Relaxed structures: In0.75Al0.1875Ga0.0625As/In0.1875Al0.8125As0.125Sb0.875 on In0.875Al0.125As(001)

Each layer is strained to the substrate's lattice, and an alloy is one quasirandom cell.

Bulk In0.1875Al0.8125As0.125Sb0.875, strained in its (001) plane (13 Al, 2 As, 3 In and 14 Sb atoms), relaxed in r2SCAN+rVV10:
32
Lattice="8.5334 0 0 0 8.5334 0 0 0 12.6021" pbc="T T T"
Al 4.271 4.268 0.791
Al 8.527 4.253 0.815
Al 4.367 0.004 0.894
In 8.442 0.019 0.898
Sb 2.146 4.244 2.353
Sb 6.384 4.256 2.361
Sb 2.23 0.025 2.465
As 6.291 0.032 2.469
Al 6.373 6.482 3.825
Al 6.287 2.079 3.918
Al 2.139 6.366 3.919
Al 2.248 2.174 4.012
As 4.292 2.215 5.417
Sb 8.512 2.196 5.406
Sb 4.285 6.319 5.434
Sb 8.499 6.333 5.41
In 4.267 0.091 6.995
Al 4.287 4.156 6.962
In 0.001 0 7.087
Al 8.517 4.259 7.06
Sb 2.17 4.246 8.601
Sb 6.366 4.245 8.608
Sb 2.161 0.008 8.79
Sb 6.374 0.007 8.791
Al 6.367 6.346 10.241
Al 2.159 2.165 10.278
Al 6.381 2.177 10.26
Al 2.173 6.359 10.259
Sb 8.524 2.209 11.783
Sb 8.524 6.327 11.786
Sb 4.285 2.121 11.871
Sb 4.285 6.416 11.873

A superlattice of the two layers (24 Al, 28 As, 1 Ga, 23 In and 20 Sb atoms), relaxed in r2SCAN:
96
Lattice="8.5334 0 0 0 8.5334 0 0 0 36.6433" pbc="T T T"
Al 4.265 0.103 0.623
In 4.29 4.168 0.571
In 0.009 0.016 0.741
In 8.506 4.249 0.682
As 2.279 0.045 2.111
As 6.26 0.035 2.095
As 2.172 4.235 2.14
As 6.355 4.245 2.179
In 2.225 6.408 3.629
In 6.307 6.425 3.642
In 2.202 2.137 3.733
In 6.336 2.12 3.707
As 0 6.412 5.046
As 8.519 2.133 5.153
As 4.264 6.407 5.31
As 4.289 2.142 5.371
In 8.505 4.31 6.632
In 8.508 8.502 6.624
Ga 4.283 4.298 6.676
Al 4.283 8.518 6.66
As 2.229 4.278 8.044
As 2.225 8.532 8.005
As 6.292 4.376 8.137
As 6.301 8.433 8.101
In 2.193 2.118 9.552
In 6.347 2.122 9.557
In 2.187 6.424 9.561
Al 6.344 6.425 9.561
As 8.434 6.4 10.911
As 0.007 2.147 11.006
As 4.368 6.51 11.07
As 4.267 2.037 11.168
In 4.272 4.301 12.534
In 8.527 4.3 12.515
Al 4.287 8.513 12.542
In 8.515 8.514 12.492
As 2.225 8.506 13.931
As 6.398 4.28 14.05
As 6.311 8.527 13.967
As 2.137 4.299 14.058
In 2.174 2.093 15.515
In 6.368 2.118 15.523
In 2.161 6.448 15.585
In 6.383 6.422 15.555
As 8.531 2.178 17.015
As 4.28 2.102 17.133
As 8.523 6.368 17.092
As 4.29 6.442 17.162
Al 8.529 4.241 18.373
Al 4.275 4.266 18.388
Al 4.357 0.012 18.528
In 8.455 0.043 18.583
Sb 2.14 4.237 19.94
Sb 6.396 4.247 19.95
Sb 2.245 0.028 20.12
As 6.276 0.038 20.102
Al 6.372 6.471 21.428
Al 6.284 2.088 21.535
Al 2.138 6.346 21.53
Al 2.252 2.191 21.634
As 4.293 2.218 23.042
Sb 8.512 2.198 23.023
Sb 4.286 6.31 23.044
Sb 8.496 6.328 23.02
In 4.268 0.082 24.615
Al 4.286 4.156 24.582
Al 8.514 4.259 24.672
In 0.004 8.529 24.703
Sb 2.166 4.244 26.211
Sb 6.367 4.242 26.22
Sb 2.159 0.004 26.418
Sb 6.38 0.002 26.417
Al 2.154 2.173 27.896
Al 6.384 2.182 27.879
Al 2.168 6.345 27.879
Al 6.373 6.331 27.862
Sb 8.523 2.233 29.411
Sb 8.524 6.291 29.416
Sb 4.284 2.131 29.483
Sb 4.285 6.39 29.483
Al 4.271 4.261 31.036
In 8.438 0.011 31.075
Al 8.528 4.245 31.098
Al 4.366 8.528 31.072
Sb 2.227 0.009 32.625
As 6.287 0.018 32.632
Sb 2.168 4.231 32.633
Sb 6.364 4.244 32.64
Al 6.264 2.011 34.136
Al 2.155 6.4 34.146
Al 6.354 6.517 34.05
Al 2.269 2.103 34.233
Sb 8.511 2.101 35.573
Sb 8.499 6.427 35.601
As 4.291 2.013 35.671
Sb 4.281 6.499 35.691
